Relaxed point defects in Y6Ni16Ge7 (Fm-3m)

Each is one defect in a periodic cell, named by the atoms that it adds and removes. Nearby atoms may have rearranged, and its site needn't be the most stable one. Unless it was free, the lattice is the bulk crystal's, which may come from another functional.

One interstitial H atom (Ge7HNi16Y6), relaxed in r2SCAN with the lattice free:
30
Lattice="5.9282 0 -5.9282 -5.9282 -5.9282 0 0 5.9282 -5.9282" pbc="T T T"
Ge 2.939 2.937 -11.837
H 5.903 5.901 -11.837
Ni 2.025 2.023 -9.787
Ni 3.854 3.851 -9.787
Y -0.025 -0.027 -9.313
Ge 2.939 -0.027 -8.873
Ge -0.025 2.937 -8.873
Ge 5.903 2.937 -8.873
Ge 2.939 5.901 -8.873
Ni 3.854 2.023 -7.958
Ni 2.025 3.851 -7.958
Ni -1.468 -1.47 -7.352
Ni 1.419 -1.47 -7.352
Ni -1.468 1.416 -7.352
Ni 1.419 1.416 -7.352
Y -0.025 -3.431 -5.909
Y -3.429 -0.027 -5.909
Ge -0.025 -0.027 -5.909
Y 3.38 -0.027 -5.909
Ge 2.939 2.937 -5.909
Y -0.025 3.377 -5.909
Ni -1.468 -1.47 -4.465
Ni 1.419 -1.47 -4.465
Ni -1.468 1.416 -4.465
Ni 1.419 1.416 -4.465
Ni -2.074 -3.905 -3.859
Ni -3.903 -2.077 -3.859
Y -0.025 -0.027 -2.504
Ni -3.903 -3.905 -2.03
Ni -2.074 -2.077 -2.03
